Relaxed structures: Ti3TaIn2C2

In Ti3TaIn2C2, one Ta atom in 4 was replaced by Zr, Nb or W. All runs used one cell of 32 atoms, in which the atoms and the lattice relaxed.

Zr substituting for Ta in Ti3TaIn2C2 (P3m1), 1 in 4, relaxed in r2SCAN:
{"group": "P3m1", "cell": {"a": 6.301, "c": 14.227}, "sites": [["C", "1c", "2/3", "1/3", 0.417], ["C", "1c", "2/3", "1/3", 0.9227], ["C", "3d", 0.1665, 0.3331, 0.4175], ["C", "3d", 0.1697, 0.3394, 0.9246], ["In", "1a", 0, 0, 0.1699], ["In", "1b", "1/3", "2/3", 0.6658], ["In", "3d", 0.3395, 0.1697, 0.6623], ["In", "3d", 0.5004, 0.0007, 0.1706], ["Ta", "3d", 0.0014, 0.5007, 0.8389], ["Ti", "1a", 0, 0, 0.4962], ["Ti", "1b", "1/3", "2/3", 0.0032], ["Ti", "1b", "1/3", "2/3", 0.3394], ["Ti", "3d", 0.3328, 0.1664, 0.3397], ["Ti", "3d", 0.3331, 0.1665, 0.0004], ["Ti", "3d", 0.5, 0, 0.495], ["Zr", "1a", 0, 0, 0.8307]]}

Zr substituting for Ta in Ti3TaIn2C2 (P3m1), 1 in 4, relaxed in PBEsol:
{"group": "P3m1", "cell": {"a": 6.256, "c": 14.121}, "sites": [["C", "1c", "2/3", "1/3", 0.417], ["C", "1c", "2/3", "1/3", 0.9229], ["C", "3d", 0.1665, 0.3331, 0.4175], ["C", "3d", 0.1694, 0.3387, 0.9247], ["In", "1a", 0, 0, 0.1701], ["In", "1b", "1/3", "2/3", 0.6653], ["In", "3d", 0.339, 0.1695, 0.662], ["In", "3d", 0.5003, 0.0006, 0.1706], ["Ta", "3d", 0.0013, 0.5007, 0.8388], ["Ti", "1a", 0, 0, 0.4961], ["Ti", "1b", "1/3", "2/3", 0.0034], ["Ti", "1b", "1/3", "2/3", 0.3393], ["Ti", "3d", 0.0001, 0.5, 0.495], ["Ti", "3d", 0.3329, 0.1665, 0.3395], ["Ti", "3d", 0.3331, 0.1666, 0.0008], ["Zr", "1a", 0, 0, 0.8311]]}

Nb substituting for Ta in Ti3TaIn2C2 (P3m1), 1 in 4, relaxed in r2SCAN:
{"group": "P3m1", "cell": {"a": 6.252, "c": 14.269}, "sites": [["C", "1c", "2/3", "1/3", 0.4178], ["C", "1c", "2/3", "1/3", 0.9228], ["C", "3d", 0.1667, 0.3333, 0.4178], ["C", "3d", 0.1675, 0.335, 0.9233], ["In", "1a", 0, 0, 0.1703], ["In", "1b", "1/3", "2/3", 0.6644], ["In", "3d", 0.334, 0.167, 0.6642], ["In", "3d", 0.5001, 0.0003, 0.1704], ["Nb", "1a", 0, 0, 0.8346], ["Ta", "3d", 0.0004, 0.5002, 0.836], ["Ti", "1a", 0, 0, 0.4962], ["Ti", "1b", "1/3", "2/3", 0.0013], ["Ti", "1b", "1/3", "2/3", 0.3398], ["Ti", "3d", 0.3328, 0.1664, 0.0005], ["Ti", "3d", 0.3333, 0.1666, 0.3399], ["Ti", "3d", 0.5, 0, 0.4962]]}

Nb substituting for Ta in Ti3TaIn2C2 (P3m1), 1 in 4, relaxed in PBEsol:
{"group": "P3m1", "cell": {"a": 6.211, "c": 14.154}, "sites": [["C", "1c", "2/3", "1/3", 0.4178], ["C", "1c", "2/3", "1/3", 0.9229], ["C", "3d", 0.1667, 0.3333, 0.4178], ["C", "3d", 0.1673, 0.3346, 0.9232], ["In", "1a", 0, 0, 0.1704], ["In", "1b", "1/3", "2/3", 0.664], ["In", "3d", 0.3338, 0.1669, 0.6639], ["In", "3d", 0.5001, 0.0002, 0.1705], ["Nb", "1a", 0, 0, 0.835], ["Ta", "3d", 0.0003, 0.5001, 0.8361], ["Ti", "1a", 0, 0, 0.4963], ["Ti", "1b", "1/3", "2/3", 0.0015], ["Ti", "1b", "1/3", "2/3", 0.3397], ["Ti", "3d", 0.3329, 0.1665, 0.0007], ["Ti", "3d", 0.3333, 0.1666, 0.3397], ["Ti", "3d", 0.5, 0, 0.4962]]}

W substituting for Ta in Ti3TaIn2C2 (P3m1), 1 in 4, relaxed in r2SCAN:
{"group": "P3m1", "cell": {"a": 6.233, "c": 14.242}, "sites": [["C", "1c", "2/3", "1/3", 0.4182], ["C", "1c", "2/3", "1/3", 0.9232], ["C", "3d", 0.1657, 0.3313, 0.9222], ["C", "3d", 0.1668, 0.3335, 0.4179], ["In", "1a", 0, 0, 0.1702], ["In", "1b", "1/3", "2/3", 0.664], ["In", "3d", 0.0001, 0.5001, 0.17], ["In", "3d", 0.3312, 0.1656, 0.6655], ["Ta", "3d", 0.5006, 0.0011, 0.8351], ["Ti", "1a", 0, 0, 0.496], ["Ti", "1b", "1/3", "2/3", 0.3399], ["Ti", "1b", "1/3", "2/3", 0.9997], ["Ti", "3d", 0.0001, 0.5, 0.4969], ["Ti", "3d", 0.333, 0.1665, 0.0004], ["Ti", "3d", 0.3336, 0.1668, 0.3397], ["W", "1a", 0, 0, 0.8375]]}

W substituting for Ta in Ti3TaIn2C2 (P3m1), 1 in 4, relaxed in PBEsol:
{"group": "P3m1", "cell": {"a": 6.192, "c": 14.132}, "sites": [["C", "1c", "2/3", "1/3", 0.4181], ["C", "1c", "2/3", "1/3", 0.9233], ["C", "3d", 0.1656, 0.3313, 0.9223], ["C", "3d", 0.1668, 0.3335, 0.4179], ["In", "1a", 0, 0, 0.1703], ["In", "1b", "1/3", "2/3", 0.6635], ["In", "3d", 0.0001, 0.5001, 0.1701], ["In", "3d", 0.331, 0.1655, 0.665], ["Ta", "3d", 0.5005, 0.0011, 0.8352], ["Ti", "1a", 0, 0, 0.4961], ["Ti", "1b", "1/3", "2/3", 0.3397], ["Ti", "1b", "1/3", "2/3", 0.9999], ["Ti", "3d", 0.0001, 0.5, 0.4969], ["Ti", "3d", 0.3331, 0.1666, 0.0008], ["Ti", "3d", 0.3336, 0.1668, 0.3396], ["W", "1a", 0, 0, 0.8379]]}
